Relaxed surfaces of CaPd2Au3 (P6/mmm)

Miller indices refer to the conventional cell with roughly a = 5.5 Å, c = 4.6 Å. A slab's termination, or an adsorbate's site, needn't be the most stable one. Unless it was free, the lattice is the bulk crystal's, which may come from another functional.

A (11-20) slab (9 Au, 3 Ca and 6 Pd atoms), relaxed in RPBE:
18
Lattice="4.6431 0 0 0 9.627 0 0 0 23.3573" pbc="T T F"
Au 2.322 7.618 7.613
Pd 0 6.349 8.779
Au 2.322 4.754 8.986
Pd 0 3.332 9.245
Ca 0 9.483 9.161
Au 2.322 2.169 10.042
Au 2.322 7.164 10.297
Pd 0 1.651 11.679
Ca 0 4.916 11.679
Pd 0 7.988 11.679
Au 2.322 9.596 11.679
Au 2.322 7.164 13.06
Au 2.322 2.169 13.315
Pd 0 3.332 14.112
Ca 0 9.483 14.196
Au 2.322 4.754 14.371
Pd 0 6.349 14.578
Au 2.322 7.618 15.744

A (11-20) slab with CO added as an adsorbate (18 Au, 1 C, 6 Ca, 1 O and 12 Pd atoms), relaxed in RPBE with the first 22 atoms held:
38
Lattice="9.2863 0 0 0 9.627 0 0 0 23.3573" pbc="T T F"
Au 2.322 7.618 6.363
Au 6.965 7.618 6.363
Pd 0 6.349 7.529
Pd 4.643 6.349 7.529
Au 2.322 4.754 7.736
Au 6.965 4.754 7.736
Ca 0 9.483 7.911
Ca 4.643 9.483 7.911
Pd 0 3.332 7.995
Pd 4.643 3.332 7.995
Au 2.322 2.169 8.792
Au 6.965 2.169 8.792
Au 2.322 7.164 9.047
Au 6.965 7.164 9.047
Pd 0 1.651 10.429
Pd 4.643 1.651 10.429
Ca 0 4.916 10.429
Ca 4.643 4.916 10.429
Pd 0 7.988 10.429
Pd 4.643 7.988 10.429
Au 2.322 9.596 10.429
Au 6.965 9.596 10.429
Au 2.286 7.178 11.819
Au 7 7.178 11.819
Au 2.277 2.152 12.069
Au 7.01 2.152 12.069
Pd 4.643 3.242 12.839
Ca 0 9.494 12.96
Ca 4.643 9.524 12.956
Pd 0 3.339 13.097
Au 2.415 4.749 13.091
Au 6.871 4.749 13.091
Pd 4.643 6.43 13.301
Pd 0 6.193 13.548
Au 2.33 7.689 14.498
Au 6.957 7.688 14.498
C 0.003 4.538 14.743
O 0.004 4.329 15.901

A (11-20) slab with CO added as an adsorbate (18 Au, 1 C, 6 Ca, 1 O and 12 Pd atoms), relaxed in RPBE with the first 22 atoms held:
38
Lattice="9.2863 0 0 0 9.627 0 0 0 23.3573" pbc="T T F"
Au 2.322 7.618 6.363
Au 6.965 7.618 6.363
Pd 0 6.349 7.529
Pd 4.643 6.349 7.529
Au 2.322 4.754 7.736
Au 6.965 4.754 7.736
Ca 0 9.483 7.911
Ca 4.643 9.483 7.911
Pd 0 3.332 7.995
Pd 4.643 3.332 7.995
Au 2.322 2.169 8.792
Au 6.965 2.169 8.792
Au 2.322 7.164 9.047
Au 6.965 7.164 9.047
Pd 0 1.651 10.429
Pd 4.643 1.651 10.429
Ca 0 4.916 10.429
Ca 4.643 4.916 10.429
Pd 0 7.988 10.429
Pd 4.643 7.988 10.429
Au 2.322 9.596 10.429
Au 6.965 9.596 10.429
Au 2.324 7.167 11.81
Au 6.962 7.168 11.811
Au 2.313 2.228 11.981
Au 6.973 2.223 11.986
Pd 4.643 3.356 12.849
Ca 4.643 9.487 12.941
Ca 0.001 9.501 12.986
Au 7.038 4.75 13.091
Au 2.249 4.751 13.094
Pd 0.001 3 13.339
Pd 4.643 6.321 13.299
Pd 0 6.438 13.338
Au 2.367 7.621 14.505
Au 6.92 7.619 14.505
C 9.28 2.68 15.226
O 9.273 2.633 16.383

A (11-20) slab (18 Au, 6 Ca and 12 Pd atoms), relaxed in RPBE with the first 22 atoms held:
36
Lattice="9.2863 0 0 0 9.627 0 0 0 23.3573" pbc="T T F"
Au 2.322 7.618 6.363
Au 6.965 7.618 6.363
Pd 0 6.349 7.529
Pd 4.643 6.349 7.529
Au 2.322 4.754 7.736
Au 6.965 4.754 7.736
Ca 0 9.483 7.911
Ca 4.643 9.483 7.911
Pd 0 3.332 7.995
Pd 4.643 3.332 7.995
Au 2.322 2.169 8.792
Au 6.965 2.169 8.792
Au 2.322 7.164 9.047
Au 6.965 7.164 9.047
Pd 0 1.651 10.429
Pd 4.643 1.651 10.429
Ca 0 4.916 10.429
Ca 4.643 4.916 10.429
Pd 0 7.988 10.429
Pd 4.643 7.988 10.429
Au 2.322 9.596 10.429
Au 6.965 9.596 10.429
Au 2.322 7.155 11.807
Au 6.964 7.155 11.807
Au 2.322 2.168 12.07
Au 6.965 2.167 12.07
Pd 0 3.335 12.854
Pd 4.643 3.33 12.862
Ca 4.643 9.489 12.957
Ca 9.285 9.484 12.958
Au 2.322 4.758 13.137
Au 6.964 4.757 13.137
Pd 0 6.36 13.335
Pd 4.643 6.358 13.334
Au 2.322 7.653 14.493
Au 6.964 7.653 14.493
